Relaxed structures from a DFT study of these cases:
- Si in place of one Al atom in the top plane of the Al/Co-terminated CoAl(110) surface
- Si in place of one Al atom 2.1 Å below the Al/Co-terminated CoAl(110) surface
- Si in place of one Al atom 4.1 Å below the Al/Co-terminated CoAl(110) surface

They can include metastable forms, forms that only their symmetry keeps from distorting, and reference structures, such as a clean host or a free molecule. Many lattices were held, and may come from another functional. Learned potentials proposed many of the starting structures, and made any amorphous part.

A slab (35 Al, 36 Co and 1 Si atoms), relaxed in rev-vdW-DF2 with the first 24 atoms held:
72
Lattice="8.509 0 0 -2.8363 8.0223 0 0 0 23.5" pbc="T T F"
Al 0 0 5.5
Co 6.145 0.669 5.5
Al 3.782 1.337 5.5
Co 1.418 2.006 5.5
Al -0.945 2.674 5.5
Co 5.2 3.343 5.5
Al 2.836 4.011 5.5
Co 0.473 4.68 5.5
Al -1.891 5.348 5.5
Co 4.255 6.017 5.5
Al 1.891 6.685 5.5
Co -0.473 7.354 5.5
Co 4.255 0 7.506
Al 1.891 0.669 7.506
Co -0.473 1.337 7.506
Al 5.673 2.006 7.506
Co 3.309 2.674 7.506
Al 0.945 3.343 7.506
Co -1.418 4.011 7.506
Al 4.727 4.68 7.506
Co 2.364 5.348 7.506
Al 0 6.017 7.506
Co -2.364 6.685 7.506
Al 3.782 7.354 7.506
Co 6.146 0.667 9.511
Al 3.781 1.337 9.504
Co 1.418 2.006 9.513
Al -0.945 2.674 9.505
Co 5.199 3.344 9.511
Al 2.835 4.013 9.506
Co 0.471 4.68 9.514
Al -1.891 5.35 9.506
Co 4.254 6.017 9.512
Al 1.891 6.683 9.506
Co -0.472 7.353 9.514
Al -2.835 8.02 9.506
Al 1.888 0.667 11.524
Co 8.036 1.333 11.507
Al 5.672 2.006 11.515
Co 3.308 2.678 11.507
Al 0.948 3.345 11.524
Co 7.089 4.015 11.507
Al 4.726 4.682 11.524
Co 2.363 5.349 11.517
Al 0 6.017 11.531
Co -2.364 6.685 11.517
Al 3.782 7.352 11.524
Co 1.42 8.019 11.507
Al 8.502 0.005 13.542
Co 6.139 0.683 13.509
Al 3.767 1.331 13.497
Co 1.418 2.005 13.514
Al -0.932 2.68 13.497
Co 5.206 3.328 13.509
Al 2.842 4.006 13.542
Co 0.476 4.68 13.517
Al 6.618 5.34 13.543
Co 4.254 6.017 13.508
Al 1.889 6.693 13.543
Co -0.477 7.353 13.517
Co 4.282 0.076 15.447
Co 7.961 1.377 15.443
Co 3.383 2.634 15.443
Co 7.061 3.935 15.447
Si 5.672 2.006 15.51
Co 2.367 5.35 15.453
Co 6.14 6.683 15.453
Al 1.87 0.676 15.652
Al 0.965 3.335 15.652
Al 4.728 4.679 15.652
Al -0.001 6.016 15.65
Al 3.78 7.355 15.653

A slab (35 Al, 36 Co and 1 Si atoms), relaxed in rev-vdW-DF2 with the first 24 atoms held:
72
Lattice="8.509 0 0 -2.8363 8.0223 0 0 0 23.5" pbc="T T F"
Al 0 0 5.5
Co 6.145 0.669 5.5
Al 3.782 1.337 5.5
Co 1.418 2.006 5.5
Al -0.945 2.674 5.5
Co 5.2 3.343 5.5
Al 2.836 4.011 5.5
Co 0.473 4.68 5.5
Al -1.891 5.348 5.5
Co 4.255 6.017 5.5
Al 1.891 6.685 5.5
Co -0.473 7.354 5.5
Co 4.255 0 7.506
Al 1.891 0.669 7.506
Co -0.473 1.337 7.506
Al 5.673 2.006 7.506
Co 3.309 2.674 7.506
Al 0.945 3.343 7.506
Co -1.418 4.011 7.506
Al 4.727 4.68 7.506
Co 2.364 5.348 7.506
Al 0 6.017 7.506
Co -2.364 6.685 7.506
Al 3.782 7.354 7.506
Al 0 0 9.506
Co 6.143 0.667 9.515
Al 3.78 1.341 9.509
Co 1.42 2.005 9.512
Al 7.561 2.672 9.502
Co 5.198 3.342 9.512
Al 2.836 4.011 9.505
Co 0.474 4.681 9.512
Al -1.888 5.35 9.502
Co 4.253 6.017 9.512
Al 1.892 6.682 9.509
Co -0.47 7.355 9.515
Co 4.254 0 11.505
Al 1.89 0.673 11.525
Co 8.033 1.336 11.51
Al 5.668 2.009 11.525
Co 3.298 2.703 11.541
Al 0.929 3.336 11.503
Co -1.418 4.011 11.507
Al 4.743 4.686 11.503
Co 2.374 5.32 11.541
Al 0.004 6.014 11.525
Co -2.361 6.686 11.51
Al 3.783 7.349 11.525
Al 0 0 13.524
Co 6.145 0.668 13.502
Al 3.786 1.322 13.521
Co 1.438 2.05 13.495
Al 7.557 2.678 13.525
Co 5.153 3.364 13.494
Si 2.836 4.011 13.502
Co 0.52 4.659 13.494
Al -1.884 5.345 13.525
Co 4.234 5.972 13.495
Al 1.886 6.701 13.521
Co -0.473 7.354 13.502
Co 4.254 0 15.436
Co 8.026 1.331 15.434
Co 3.286 2.74 15.364
Co -1.418 4.011 15.433
Co 2.387 5.282 15.364
Co -2.354 6.691 15.434
Al 1.895 0.691 15.634
Al 5.655 2.018 15.635
Al 0.017 6.005 15.635
Al 3.777 7.332 15.634
Al 0.916 3.33 15.69
Al 4.757 4.693 15.69

A slab (35 Al, 36 Co and 1 Si atoms), relaxed in rev-vdW-DF2 with the first 24 atoms held:
72
Lattice="8.509 0 0 -2.8363 8.0223 0 0 0 23.5" pbc="T T F"
Al 0 0 5.5
Co 6.145 0.669 5.5
Al 3.782 1.337 5.5
Co 1.418 2.006 5.5
Al -0.945 2.674 5.5
Co 5.2 3.343 5.5
Al 2.836 4.011 5.5
Co 0.473 4.68 5.5
Al -1.891 5.348 5.5
Co 4.255 6.017 5.5
Al 1.891 6.685 5.5
Co -0.473 7.354 5.5
Co 4.255 0 7.506
Al 1.891 0.669 7.506
Co -0.473 1.337 7.506
Al 5.673 2.006 7.506
Co 3.309 2.674 7.506
Al 0.945 3.343 7.506
Co -1.418 4.011 7.506
Al 4.727 4.68 7.506
Co 2.364 5.348 7.506
Al 0 6.017 7.506
Co -2.364 6.685 7.506
Al 3.782 7.354 7.506
Co 6.147 0.67 9.514
Al 3.781 1.333 9.503
Co 1.418 2.006 9.505
Al -0.945 2.678 9.503
Co 5.199 3.342 9.514
Al 2.833 4.013 9.503
Co 0.463 4.71 9.549
Al 6.604 5.343 9.486
Co 4.255 6.017 9.513
Al 1.906 6.691 9.486
Co -0.462 7.324 9.55
Al -2.833 8.02 9.503
Al 1.885 0.687 11.514
Co 8.034 1.337 11.5
Al 5.673 2.006 11.518
Co 3.312 2.675 11.501
Al 0.953 3.325 11.513
Co -1.39 4.054 11.498
Al 4.723 4.683 11.518
Co 2.316 5.365 11.499
Si 0.001 6.017 11.515
Co -2.315 6.669 11.499
Al 3.787 7.351 11.518
Co 1.391 7.98 11.498
Co 0.46 4.718 13.435
Co -0.459 7.317 13.435
Co 6.149 0.671 13.491
Al 3.781 1.33 13.516
Co 1.419 2.006 13.494
Al -0.943 2.682 13.516
Co 5.197 3.341 13.491
Al 2.831 4.015 13.517
Al 6.6 5.341 13.533
Co 4.255 6.017 13.493
Al 1.91 6.694 13.533
Al -2.83 8.02 13.517
Co 4.254 0.002 15.431
Co -0.468 1.339 15.427
Co 3.308 2.674 15.427
Co -1.414 4.012 15.43
Co 2.363 5.348 15.43
Co -2.36 6.688 15.429
Al 1.895 0.663 15.629
Al 5.674 2.007 15.639
Al 0.944 3.351 15.629
Al 4.726 4.679 15.646
Al 0.002 6.018 15.63
Al 3.785 7.356 15.646
